Relaxed point defects in GdC2Ti4O4 (P2/m)

Each is one defect in a periodic cell, named by the atoms that it adds and removes. Nearby atoms may have rearranged, and its site needn't be the most stable one. Unless it was free, the lattice is the bulk crystal's, which may come from another functional.

One interstitial He atom (C10Gd5HeO20Ti20, net moment 34.9 μB), relaxed in r2SCAN with the lattice free:
56
Lattice="-5.1816 6.1603 -0.007 5.0423 -3.0776 7.9745 5.1752 9.235 0.014" pbc="T T T"
Ti -0.906 10.752 1.149
Ti -0.902 1.513 1.15
Ti 1.751 3.05 1.212
Ti -0.901 4.591 1.152
Ti -3.425 6.132 1.205
Ti 1.747 6.13 1.215
Ti -0.906 7.672 1.151
Ti 4.272 7.674 1.161
Ti 1.745 9.204 1.214
Ti 1.746 12.288 1.219
O -1.685 3.067 2.34
O -1.698 6.138 2.349
O 3.476 3.055 2.356
O 3.473 6.138 2.355
O 3.491 9.205 2.352
O 0.816 1.519 2.472
O 0.814 4.601 2.475
O 0.806 7.681 2.477
O 5.988 7.67 2.488
O 0.769 10.758 2.457
Gd -0.058 3.061 3.979
Gd 5.08 3.053 3.986
Gd -0.084 6.137 3.979
Gd 5.066 6.138 3.988
Gd 5.122 9.212 3.991
He 2.505 10.749 3.986
O 4.203 1.515 5.491
O -0.97 4.593 5.481
O 4.201 4.595 5.493
O 4.202 7.68 5.492
O 4.242 10.752 5.515
O 1.542 3.059 5.611
O 1.533 6.137 5.609
O 6.7 6.143 5.626
O 1.521 9.206 5.62
O 6.718 9.211 5.624
Ti 3.269 -0.016 6.752
Ti 5.918 1.523 6.814
Ti 3.267 3.064 6.754
Ti 0.741 4.603 6.808
Ti 5.919 4.601 6.816
Ti 3.26 6.143 6.754
Ti 8.447 6.145 6.764
Ti 5.92 7.675 6.818
Ti 3.265 9.221 6.755
Ti 5.918 10.758 6.824
C 5.031 -0.022 7.969
C 2.443 1.518 7.968
C 5.028 3.059 7.972
C 2.439 4.598 7.967
C 7.618 4.597 7.973
C 5.026 6.136 7.971
C 2.435 7.679 7.966
C 7.617 7.674 7.981
C 5.027 9.216 7.974
C 5.027 12.296 7.976
